Relaxed structures from a DFT study of interstitial Rh in Al2O3 (R-3c)

They can include metastable forms and reference structures, such as a clean host or a free molecule. Learned potentials proposed many of the starting structures, and made any amorphous part.

A periodic cell (Al76O114Rh, charge -1), relaxed in HSE06:
191
Lattice="4.7596 10.9917 -4.3321 7.1393 -9.6178 -4.3321 -11.8989 -1.374 -4.3321" pbc="T T T"
Al -0.001 -0.002 -11.052
Al -0.018 -2.739 -10.566
Al 2.378 1.371 -10.582
Al -2.382 1.373 -10.537
O -0.92 -4.137 -9.752
O -3.106 5.391 -9.752
O -3.112 -5.387 -9.746
O -3.111 -2.873 -9.734
O 1.648 -2.863 -9.748
O -0.734 -1.256 -9.723
O 4.025 -1.259 -9.749
O -3.3 -0.003 -9.719
O 1.459 0.007 -9.741
O 6.195 -0.008 -9.742
O -0.729 1.267 -9.724
O 4.025 1.262 -9.742
O -3.105 2.88 -9.733
O 1.648 2.859 -9.745
O -0.918 4.14 -9.747
O 8.603 1.295 -9.473
Al -4.757 -5.49 -8.908
Al -0.005 -5.498 -8.91
Al 2.383 -1.373 -8.903
Al 7.149 -1.367 -8.903
Al -4.771 2.75 -8.928
Al 4.758 2.741 -8.903
Al -0.004 2.757 -8.91
Al -2.377 6.87 -8.908
Al -2.389 -1.399 -8.814
Al -4.761 -8.225 -8.408
Al -2.379 -4.125 -8.421
Al 2.378 -4.112 -8.427
Al -4.765 -0.005 -8.427
Al 0.005 -0.01 -8.413
Al 4.761 -0.002 -8.419
Al 9.535 0.007 -8.442
Al -2.395 4.14 -8.43
Al 2.379 4.092 -8.421
Al -4.747 8.24 -8.402
O -3.831 -9.615 -7.565
O -1.655 -8.353 -7.577
O -4.028 -6.751 -7.575
O 0.714 -6.749 -7.581
O -6.21 -5.489 -7.577
O -1.462 -5.507 -7.585
O 3.294 -5.47 -7.579
O 0.734 -4.251 -7.6
O -4.026 -4.232 -7.568
O 5.494 -4.174 -7.598
O -1.644 -2.672 -7.611
O -6.396 -2.636 -7.582
O 3.118 -2.634 -7.587
O 7.877 -2.641 -7.59
O -3.853 -1.365 -7.595
O 0.958 -1.39 -7.623
O 5.684 -1.368 -7.581
O 10.438 -1.388 -7.552
O -6.415 -0.109 -7.581
O 3.114 -0.113 -7.576
O -4.056 1.534 -7.644
O 0.726 1.488 -7.585
O 5.496 1.483 -7.584
O 3.302 2.725 -7.581
O -6.233 2.753 -7.586
O -1.463 2.767 -7.613
O -4.052 4.04 -7.603
O 0.724 4.008 -7.587
O 5.48 4.003 -7.582
O 3.106 5.542 -7.569
O -6.414 5.594 -7.579
O -1.654 5.615 -7.587
O -3.835 6.871 -7.581
O 0.927 6.858 -7.588
O -1.668 8.128 -7.584
O -4.025 9.732 -7.57
O -6.41 -8.337 -7.537
O -1.638 -0.12 -7.55
O 7.874 -0.147 -7.548
O 10.246 1.497 -7.537
O 8.045 2.805 -7.497
O -6.387 8.124 -7.541
Al -2.406 1.388 -6.866
Al -0.001 -2.776 -6.818
Al -7.135 -6.859 -6.73
Al -2.381 -6.869 -6.736
Al 2.37 -6.852 -6.735
Al -4.72 -2.714 -6.749
Al 4.761 -2.727 -6.739
Al 9.518 -2.749 -6.728
Al -7.151 1.374 -6.739
Al 2.368 1.357 -6.733
Al 7.149 1.366 -6.736
Al -4.767 5.509 -6.738
Al -0.004 5.498 -6.743
Al 4.765 5.482 -6.741
Al -2.38 9.625 -6.733
Al -4.756 -5.483 -6.261
Al -0.002 -5.514 -6.262
Al 4.775 -5.484 -6.266
Al -7.133 -1.375 -6.264
Al 2.366 -1.384 -6.25
Al 7.153 -1.369 -6.253
Al -9.531 2.744 -6.259
Al 4.755 2.733 -6.259
Al -4.792 2.774 -6.291
Al -0.001 2.753 -6.269
Al -2.377 6.888 -6.262
Al 7.138 6.862 -6.263
Al 2.382 -9.62 -6.226
Al 2.398 6.805 -6.247
Al -2.293 -1.252 -5.959
O -0.527 -1.585 -5.574
O -3.295 0.273 -5.586
O -0.959 1.397 -5.477
O -3.13 2.761 -5.489
O 1.662 8.343 -5.458
O 1.636 -8.119 -5.412
O -0.928 -6.886 -5.417
O 3.832 -6.848 -5.394
O -3.108 -5.615 -5.417
O 1.65 -5.614 -5.415
O 6.417 -5.591 -5.414
O -0.716 -4.057 -5.426
O -5.476 -4.001 -5.411
O 4.058 -4.01 -5.414
O -8.043 -2.757 -5.419
O 1.526 -2.802 -5.422
O -3.274 -2.72 -5.379
O 6.227 -2.738 -5.411
O -10.18 -1.504 -5.378
O -5.496 -1.485 -5.418
O 4.035 -1.487 -5.415
O -7.872 0.11 -5.417
O 1.636 0.105 -5.411
O 6.404 0.114 -5.42
O -10.434 1.376 -5.405
O -5.723 1.404 -5.432
O 3.836 1.362 -5.414
O -7.886 2.639 -5.415
O 1.649 2.636 -5.431
O 6.394 2.63 -5.416
O -5.496 4.243 -5.424
O 4.03 4.214 -5.411
O -0.725 4.257 -5.438
O -3.308 5.53 -5.423
O 1.459 5.478 -5.41
O 6.215 5.487 -5.427
O 4.038 6.719 -5.399
O -0.72 6.77 -5.428
O 6.429 8.343 -5.403
O 6.435 -8.082 -5.296
O 3.9 9.54 -5.299
Al -2.359 -4.159 -4.578
Al 2.416 -4.144 -4.578
Al -9.508 0.016 -4.555
Al -4.819 0.024 -4.575
Al 4.768 -0.007 -4.574
Al 2.379 4.1 -4.567
Al -2.37 4.207 -4.576
Al 4.715 -8.214 -4.455
Al -0.071 -0.002 -4.516
Al 4.781 8.192 -4.526
Al -2.486 1.528 -4.342
Al 0.055 -2.778 -4.154
Al 2.365 -6.866 -4.085
Al -4.787 -2.764 -4.102
Al 4.779 -2.744 -4.095
O -1.782 -0.652 -4.064
Al -7.152 1.389 -4.092
Al 2.393 1.355 -4.105
Al 0.011 5.5 -4.09
Al 4.745 5.479 -4.091
O 0.942 -4.141 -3.251
O -1.585 -3.024 -3.251
O -6.251 0.011 -3.251
O -4.122 1.308 -3.303
O 3.114 2.855 -3.257
O -1.643 2.997 -3.297
O 0.924 4.116 -3.251
O 3.116 -5.384 -3.247
O 3.134 -2.874 -3.246
O -4.132 -1.289 -3.231
O 0.746 -1.296 -3.232
O 3.318 -0.018 -3.25
O 0.808 1.27 -3.249
O 3.101 5.376 -3.246
Al -2.422 -1.588 -2.601
Rh -1.838 0.58 -2.497
Al 2.427 -1.406 -2.412
Al 0.003 2.712 -2.43
Al 0.124 -0.146 -1.816

A periodic cell (Al76O114Rh, charge +2, net moment 1 μB), relaxed in HSE06:
191
Lattice="4.7596 10.9917 -4.3321 7.1393 -9.6178 -4.3321 -11.8989 -1.374 -4.3321" pbc="T T T"
Al 0.002 -0.006 -11.069
Al 0.003 -2.751 -10.59
Al 2.362 1.374 -10.597
Al -2.337 1.383 -10.547
O 1.653 -2.855 -9.755
O -3.115 -2.834 -9.774
O -0.724 -1.263 -9.753
O 4.057 -1.253 -9.753
O 1.461 -0.006 -9.751
O 6.338 0.069 -9.756
O 4.033 1.238 -9.767
O -3.132 2.852 -9.759
O -3.115 -5.377 -9.742
O -0.927 -4.118 -9.744
O -0.702 1.265 -9.748
O 1.661 2.857 -9.739
O -0.925 4.114 -9.746
O -3.108 5.383 -9.748
O -3.191 0.072 -9.569
Al -4.766 -5.5 -8.9
Al 0.001 -5.486 -8.909
Al 7.2 -1.467 -8.937
Al -2.353 -1.393 -8.869
Al 2.356 -1.384 -8.91
Al 0.011 2.749 -8.897
Al 4.683 2.745 -8.898
Al -2.387 6.87 -8.914
Al -4.768 2.818 -8.846
Al 7.155 1.328 -8.636
Al -4.745 -8.233 -8.419
Al -2.382 -4.136 -8.422
Al 2.383 -4.112 -8.431
Al 4.679 -0.076 -8.426
Al 9.625 -0.054 -8.442
Al 0.009 0 -8.415
Al -2.366 4.129 -8.42
Al 2.371 4.126 -8.419
Al -4.769 8.245 -8.434
Al -4.78 0.033 -8.26
O 7.935 -0.173 -7.773
O 5.49 1.417 -7.698
O 8.028 2.772 -7.688
O -3.848 -9.618 -7.583
O -6.419 -8.361 -7.578
O -1.658 -8.361 -7.574
O -4.032 -6.758 -7.577
O 0.741 -6.785 -7.561
O -6.218 -5.503 -7.579
O -1.451 -5.505 -7.58
O 3.313 -5.474 -7.588
O -4.035 -4.236 -7.59
O 0.736 -4.245 -7.58
O 5.491 -4.229 -7.585
O -6.444 -2.66 -7.553
O 7.868 -2.653 -7.586
O -1.652 -2.649 -7.586
O 3.115 -2.627 -7.594
O 0.922 -1.385 -7.585
O 5.703 -1.363 -7.589
O 10.462 -1.399 -7.587
O -1.618 -0.123 -7.553
O 3.085 -0.118 -7.582
O 0.736 1.488 -7.576
O 10.217 1.488 -7.588
O -1.45 2.749 -7.587
O 3.315 2.742 -7.57
O -4.017 4.033 -7.575
O 0.732 4.008 -7.579
O 5.5 3.974 -7.568
O -6.401 5.621 -7.58
O -1.646 5.617 -7.586
O 3.12 5.598 -7.587
O -3.831 6.884 -7.582
O 0.93 6.86 -7.593
O -6.422 8.136 -7.596
O -1.635 8.152 -7.571
O -4.054 9.728 -7.591
O -3.829 -1.371 -7.537
O -6.437 -0.124 -7.514
O -4.03 1.519 -7.516
O -6.233 2.829 -7.499
Al 2.41 -6.826 -6.78
Al -4.773 -2.762 -6.754
Al -2.428 9.619 -6.781
Al -7.138 -6.862 -6.728
Al -2.383 -6.873 -6.739
Al 0.002 -2.759 -6.747
Al 4.754 -2.751 -6.736
Al 9.518 -2.753 -6.731
Al -7.152 1.405 -6.742
Al -2.357 1.379 -6.744
Al 2.377 1.372 -6.728
Al -4.754 5.512 -6.739
Al 0.005 5.492 -6.746
Al 4.766 5.506 -6.73
Rh 7.125 1.4 -6.412
Al -4.76 -5.502 -6.256
Al -0.007 -5.502 -6.269
Al 4.772 -5.482 -6.266
Al -2.366 -1.388 -6.252
Al 2.373 -1.379 -6.258
Al 0.009 2.749 -6.254
Al 2.395 6.84 -6.282
Al -2.374 6.862 -6.274
Al 7.141 6.879 -6.258
Al -7.167 -1.374 -6.243
Al 7.119 -1.403 -6.24
Al -9.526 2.754 -6.25
Al -4.755 2.779 -6.233
Al 4.736 2.802 -6.173
O 1.684 8.347 -5.484
O 3.904 -9.669 -5.41
O 1.668 -8.29 -5.389
O 6.411 -8.135 -5.421
O -0.917 -6.876 -5.414
O 3.821 -6.864 -5.437
O -3.105 -5.617 -5.419
O 1.649 -5.644 -5.416
O 6.406 -5.615 -5.408
O -5.491 -4.017 -5.414
O -0.721 -4.021 -5.429
O 4.024 -4.014 -5.419
O -3.3 -2.764 -5.423
O 1.458 -2.756 -5.424
O 6.205 -2.769 -5.42
O -8.073 -2.745 -5.407
O -10.259 -1.486 -5.423
O -5.496 -1.505 -5.439
O -0.724 -1.496 -5.413
O 4.021 -1.494 -5.419
O -7.888 0.12 -5.41
O -3.089 0.118 -5.438
O 1.654 0.112 -5.415
O -10.449 1.377 -5.414
O -5.697 1.39 -5.431
O -0.915 1.376 -5.409
O 3.854 1.364 -5.427
O -7.88 2.642 -5.397
O 1.66 2.637 -5.411
O -3.095 2.651 -5.409
O -0.724 4.234 -5.416
O -5.478 4.251 -5.392
O 4 4.278 -5.408
O -3.297 5.508 -5.42
O 1.452 5.499 -5.416
O 6.211 5.523 -5.412
O -0.729 6.751 -5.43
O 4.034 6.771 -5.423
O 6.41 8.361 -5.425
O 3.818 9.631 -5.427
O 6.399 -0.017 -5.244
O 6.22 2.78 -5.126
Al -4.76 -0.002 -4.759
Al 4.808 -8.182 -4.582
Al -2.371 -4.132 -4.593
Al 2.383 -4.102 -4.577
Al -9.533 -0.001 -4.581
Al 0.005 -0.008 -4.583
Al -2.375 4.135 -4.581
Al 2.368 4.133 -4.562
Al 4.785 8.229 -4.579
Al 4.718 -0.023 -4.531
Al 2.366 -6.778 -4.09
Al -4.755 -2.777 -4.121
Al 0.011 -2.758 -4.11
Al 4.755 -2.758 -4.085
Al -7.167 1.383 -4.111
Al -2.358 1.391 -4.114
Al 2.368 1.383 -4.086
Al -0.002 5.47 -4.09
Al 4.746 5.514 -4.072
O 0.929 -4.134 -3.265
O -1.631 -2.885 -3.28
O 3.1 -2.857 -3.252
O -3.994 -1.265 -3.333
O 0.716 -1.265 -3.253
O -6.239 -0.028 -3.324
O -4.044 1.297 -3.322
O 0.718 1.26 -3.251
O 3.107 2.868 -3.253
O 3.116 -5.366 -3.249
O -1.483 0 -3.238
O 3.283 0.003 -3.249
O -1.651 2.864 -3.244
O 0.92 4.118 -3.245
O 3.096 5.39 -3.24
Al -2.352 -1.432 -2.467
Al 2.368 -1.374 -2.413
Al 0 2.75 -2.408
Al -4.759 0.001 -2.293
Al 0.004 0.006 -1.942

A periodic cell (Al76O114Rh, charge +3), relaxed in HSE06:
191
Lattice="4.7596 10.9917 -4.3321 7.1393 -9.6178 -4.3321 -11.8989 -1.374 -4.3321" pbc="T T T"
Al 0.023 -0.016 -11.051
Al 0.004 -2.757 -10.582
Al 2.383 1.383 -10.585
Al -2.38 1.374 -10.393
O -3.105 -2.866 -9.752
O 4.027 -1.26 -9.755
O 1.462 0.003 -9.752
O 4.039 1.266 -9.758
O 1.655 2.865 -9.752
O -3.114 5.387 -9.752
O -3.106 -5.39 -9.745
O -0.923 -4.124 -9.741
O 1.65 -2.858 -9.747
O -0.718 -1.267 -9.747
O -3.311 -0.014 -9.717
O 6.2 -0.017 -9.744
O -0.713 1.261 -9.717
O -3.116 2.874 -9.717
O -0.923 4.134 -9.747
Al -4.75 -5.481 -8.899
Al -0.001 -5.488 -8.906
Al -2.37 -1.401 -8.91
Al 2.385 -1.374 -8.912
Al 7.125 -1.384 -8.896
Al 4.741 2.749 -8.899
Al -4.787 2.753 -8.91
Al 0.018 2.769 -8.91
Al -2.383 6.874 -8.912
Al -4.718 -8.198 -8.379
Al -2.377 -4.127 -8.417
Al 2.371 -4.106 -8.431
Al 9.538 -0.059 -8.379
Al -4.778 -0.022 -8.42
Al 0.028 -0.005 -8.42
Al 4.752 0.003 -8.423
Al -2.39 4.148 -8.42
Al 2.382 4.127 -8.417
Al -4.759 8.235 -8.423
O -3.857 -9.62 -7.593
O -1.659 -8.356 -7.584
O 0.706 -6.753 -7.585
O -4.018 -6.74 -7.575
O -6.212 -5.501 -7.593
O -1.457 -5.492 -7.575
O 3.333 -5.501 -7.578
O -4.03 -4.232 -7.582
O 0.736 -4.238 -7.571
O 5.494 -4.24 -7.584
O -6.413 -2.637 -7.588
O -1.646 -2.639 -7.577
O 3.115 -2.637 -7.585
O 7.872 -2.629 -7.584
O -3.836 -1.386 -7.582
O 0.929 -1.375 -7.577
O 5.689 -1.366 -7.585
O 10.451 -1.395 -7.575
O -6.415 -0.118 -7.577
O -1.644 -0.126 -7.612
O 3.11 -0.113 -7.588
O 7.876 -0.094 -7.593
O -4.047 1.486 -7.612
O 0.738 1.492 -7.582
O 5.49 1.492 -7.593
O -6.222 2.744 -7.577
O 3.3 2.748 -7.582
O -1.449 2.761 -7.612
O -4.042 4.015 -7.582
O 0.728 4.016 -7.577
O 5.466 4.012 -7.575
O -6.41 5.606 -7.582
O -1.654 5.614 -7.577
O 3.104 5.606 -7.575
O -3.837 6.872 -7.588
O 0.922 6.879 -7.571
O -6.417 8.13 -7.593
O -1.654 8.137 -7.585
O -4.042 9.732 -7.585
O -6.371 -8.351 -7.516
O 10.232 1.449 -7.516
O 8.037 2.78 -7.516
Al -2.38 1.374 -6.936
Al -2.371 -6.864 -6.729
Al -7.137 -6.842 -6.719
Al 2.292 -6.784 -6.745
Al -4.766 -2.756 -6.747
Al 9.52 -2.759 -6.729
Al 0.009 -2.747 -6.744
Al 4.761 -2.71 -6.745
Al -7.143 1.365 -6.744
Al 2.389 1.372 -6.747
Al 7.114 1.362 -6.719
Al -4.763 5.505 -6.747
Al -0.006 5.503 -6.744
Al 4.75 5.5 -6.729
Al -2.413 9.6 -6.745
Al 2.261 -9.651 -6.253
Al -0.032 -5.476 -6.252
Al 4.79 -5.377 -6.253
Al -7.148 -1.38 -6.268
Al -2.382 -1.402 -6.278
Al 2.389 -1.379 -6.268
Al 7.145 -1.381 -6.253
Al -9.486 2.766 -6.252
Al -4.783 2.764 -6.278
Al 0.025 2.76 -6.278
Al 2.379 6.832 -6.252
Al -2.381 6.88 -6.268
Al 7.13 6.868 -6.253
Al -4.754 -5.488 -6.25
Al 4.75 2.749 -6.25
O -3.148 0.106 -5.481
O -0.898 1.342 -5.481
O -3.093 2.673 -5.481
O 3.967 -9.684 -5.401
O 6.403 -8.211 -5.401
O 1.671 -8.108 -5.419
O -0.919 -6.865 -5.412
O 3.909 -6.838 -5.401
O -3.107 -5.607 -5.409
O 1.659 -5.606 -5.413
O 6.422 -5.638 -5.419
O -5.49 -4.012 -5.415
O -0.732 -3.999 -5.412
O 4.024 -3.988 -5.412
O -8.062 -2.753 -5.422
O 6.217 -2.757 -5.426
O -3.307 -2.743 -5.404
O 1.453 -2.741 -5.413
O -10.225 -1.492 -5.412
O -5.502 -1.504 -5.422
O -0.74 -1.47 -5.404
O 4.035 -1.484 -5.422
O -7.86 0.112 -5.413
O 1.674 0.109 -5.422
O 6.411 0.106 -5.42
O -10.444 1.366 -5.413
O -5.663 1.376 -5.404
O 3.839 1.373 -5.415
O -7.857 2.633 -5.412
O 1.649 2.629 -5.404
O 6.401 2.629 -5.415
O -5.482 4.235 -5.404
O -0.737 4.216 -5.404
O 4.029 4.235 -5.409
O -3.312 5.516 -5.422
O 1.45 5.487 -5.412
O 6.21 5.496 -5.42
O -0.733 6.751 -5.413
O 4.025 6.758 -5.412
O 1.645 8.362 -5.413
O 6.403 8.36 -5.426
O 3.806 9.623 -5.419
Al -2.387 -4.127 -4.574
Al 2.378 -4.105 -4.564
Al -9.503 -0.007 -4.564
Al -4.801 -0.046 -4.618
Al 0.06 -0.013 -4.618
Al 4.757 -0.005 -4.58
Al 2.387 4.118 -4.574
Al -2.399 4.18 -4.618
Al 4.768 8.227 -4.566
Al -2.38 1.374 -4.476
Al 4.76 -8.244 -4.189
Al -4.77 -2.763 -4.099
Al 0.002 -2.766 -4.101
Al 4.766 -2.743 -4.091
Al -7.155 1.381 -4.101
Al 2.398 1.373 -4.099
Al 0.014 5.506 -4.101
Al 4.754 5.496 -4.085
Al 2.319 -6.857 -4.047
O 3.12 -5.4 -3.261
O 0.926 -4.129 -3.252
O -1.645 -2.883 -3.253
O 3.112 -2.871 -3.253
O 0.72 -1.264 -3.252
O -6.215 0.008 -3.252
O -1.529 -0.033 -3.265
O 3.299 -0.005 -3.253
O -4.023 1.34 -3.264
O -1.587 2.814 -3.264
O 0.939 4.139 -3.253
O -4.042 -1.233 -3.246
O 0.708 1.238 -3.246
O 3.101 2.855 -3.239
O 3.112 5.381 -3.243
Al -2.411 -1.493 -2.413
Al 2.412 -1.394 -2.413
Al 0.119 2.781 -2.413
Rh -2.38 1.374 -2.167
Al 0.088 -0.087 -1.92

A periodic cell (Al76O114Rh, charge +2, net moment 1 μB), relaxed in HSE06:
191
Lattice="4.7596 10.9917 -4.3321 7.1393 -9.6178 -4.3321 -11.8989 -1.374 -4.3321" pbc="T T T"
Al 0.013 0.045 -11.101
Al 0.049 -2.755 -10.94
Al -2.389 1.381 -10.598
Al 2.391 1.381 -10.594
O 1.784 -2.809 -9.875
O -0.884 -4.177 -9.778
O -0.796 -1.256 -9.762
O 4.075 -1.256 -9.758
O 1.438 -0.009 -9.752
O -0.728 1.267 -9.75
O -3.106 2.859 -9.754
O 1.65 2.858 -9.75
O -0.923 4.123 -9.755
O -3.104 5.377 -9.753
O -3.11 -5.381 -9.739
O -3.092 -2.872 -9.731
O -3.32 0.018 -9.746
O 6.229 0.009 -9.739
O 4.031 1.257 -9.742
Al 0.025 -5.593 -8.909
Al -4.79 -5.508 -8.909
Al 7.14 -1.374 -8.906
Al -2.484 -1.341 -8.882
Al 2.466 -1.324 -8.94
Al -4.754 2.747 -8.912
Al 4.76 2.741 -8.898
Al 0.004 2.778 -8.91
Al -2.374 6.865 -8.916
Rh 0 -2.748 -8.665
Al -4.76 -8.237 -8.432
Al -2.466 -4.172 -8.39
Al 2.483 -4.154 -8.448
Al -4.796 0.022 -8.418
Al 4.79 0.012 -8.42
Al 9.506 0.01 -8.433
Al -0.025 0.097 -8.421
Al -2.369 4.117 -8.434
Al 2.381 4.115 -8.419
Al -4.73 8.258 -8.449
O -6.364 5.599 -7.659
O -3.829 -9.603 -7.587
O -6.408 -8.361 -7.584
O -1.65 -8.354 -7.579
O -4.032 -6.753 -7.588
O 0.727 -6.763 -7.58
O -6.229 -5.505 -7.591
O -1.439 -5.486 -7.578
O 3.319 -5.513 -7.584
O -4.075 -4.239 -7.572
O 0.796 -4.24 -7.568
O 5.488 -4.235 -7.587
O -6.421 -2.634 -7.582
O 3.092 -2.624 -7.599
O 7.861 -2.634 -7.577
O -3.873 -1.357 -7.571
O 5.684 -1.373 -7.58
O 10.442 -1.397 -7.629
O 0.884 -1.319 -7.552
O -6.426 -0.107 -7.579
O -1.663 -0.131 -7.578
O 3.11 -0.115 -7.591
O 7.875 -0.115 -7.566
O -4.034 1.487 -7.579
O 0.738 1.505 -7.58
O 5.492 1.488 -7.576
O 10.255 1.477 -7.574
O -1.452 2.742 -7.589
O 3.305 2.745 -7.579
O 8.065 2.745 -7.582
O -6.215 2.752 -7.573
O -4.017 3.997 -7.592
O 0.73 4.012 -7.586
O 5.486 4.005 -7.586
O -1.644 5.603 -7.587
O 3.098 5.601 -7.579
O -3.817 6.869 -7.612
O 0.918 6.867 -7.574
O -1.646 8.133 -7.582
O -6.416 8.168 -7.65
O -4.03 9.73 -7.574
O -1.785 -2.687 -7.455
Al 9.487 -2.755 -6.755
Al -4.701 5.476 -6.782
Al -7.14 -6.876 -6.747
Al -2.392 -6.877 -6.736
Al 2.388 -6.877 -6.732
Al 4.768 -2.751 -6.742
Al -4.79 -2.747 -6.724
Al -7.144 1.375 -6.739
Al -2.384 1.383 -6.736
Al 2.387 1.38 -6.734
Al 7.138 1.376 -6.736
Al 0.001 5.488 -6.74
Al 4.752 5.472 -6.744
Al -2.369 9.617 -6.74
Al -0.049 -2.741 -6.39
Al 2.38 -9.612 -6.251
Al -4.77 -5.496 -6.258
Al 4.761 -5.498 -6.262
Al -7.141 -1.366 -6.257
Al 7.13 -1.371 -6.256
Al -9.526 2.742 -6.264
Al -4.755 2.739 -6.262
Al 0.004 2.747 -6.259
Al 4.758 2.742 -6.255
Al -2.35 6.869 -6.274
Al 7.156 6.851 -6.26
Al -0.013 -5.541 -6.229
Al -2.438 -1.355 -6.216
Al 2.412 -1.367 -6.243
Al 2.357 6.864 -6.25
O 4.033 -9.725 -5.409
O 1.648 -8.126 -5.414
O 6.413 -8.127 -5.412
O -0.931 -6.885 -5.411
O 3.834 -6.867 -5.416
O -3.11 -5.608 -5.424
O 1.644 -5.599 -5.423
O 6.406 -5.61 -5.422
O -5.494 -4.011 -5.416
O 4.023 -4.007 -5.431
O -8.057 -2.745 -5.423
O -3.322 -2.747 -5.386
O 1.457 -2.725 -5.369
O 6.215 -2.749 -5.418
O -10.238 -1.479 -5.419
O -5.495 -1.481 -5.411
O 4.038 -1.488 -5.42
O -7.87 0.11 -5.411
O -3.123 0.125 -5.406
O 1.642 0.101 -5.425
O 6.41 0.113 -5.41
O -10.444 1.377 -5.419
O -5.688 1.38 -5.408
O -0.924 1.37 -5.424
O 3.833 1.367 -5.419
O -7.877 2.616 -5.417
O -3.105 2.635 -5.418
O 1.652 2.631 -5.415
O 6.402 2.639 -5.411
O -0.714 4.229 -5.419
O 4.028 4.229 -5.413
O -5.476 4.253 -5.419
O -3.266 5.479 -5.427
O 1.458 5.493 -5.408
O 6.217 5.484 -5.422
O 4.026 6.744 -5.443
O -0.718 6.755 -5.415
O 1.649 8.361 -5.408
O 6.426 8.358 -5.45
O 3.832 9.63 -5.441
O -0.724 -4.046 -5.348
O -0.775 -1.477 -5.339
Al 4.762 8.243 -4.745
Al 4.76 -8.235 -4.576
Al 2.393 -4.132 -4.564
Al -9.52 0.007 -4.579
Al -4.77 0.004 -4.563
Al -0.001 0.025 -4.555
Al 4.759 -0.001 -4.571
Al -2.344 4.099 -4.58
Al 2.374 4.117 -4.574
Al -2.41 -4.136 -4.549
Al 2.379 -6.879 -4.089
Al -4.765 -2.743 -4.082
Al 4.759 -2.748 -4.092
Al -7.144 1.344 -4.088
Al -2.386 1.375 -4.086
Al 2.385 1.379 -4.091
Al 0.001 5.497 -4.095
Al 4.761 5.471 -4.111
Al -0.003 -2.747 -3.92
O 3.106 -5.389 -3.257
O 3.11 -2.865 -3.258
O 3.301 0.003 -3.258
O 0.732 1.267 -3.252
O -1.643 2.857 -3.255
O 3.107 2.865 -3.251
O 0.928 -4.134 -3.225
O -1.666 -2.862 -3.216
O -4.036 -1.255 -3.244
O 0.734 -1.249 -3.222
O -6.216 -0.001 -3.243
O -1.457 0.012 -3.243
O -4.033 1.263 -3.244
O 0.926 4.129 -3.246
O 3.117 5.395 -3.241
Al -2.396 -1.355 -2.406
Al 2.403 -1.368 -2.416
Al 0.002 2.754 -2.411
Al 0.007 0.024 -1.922
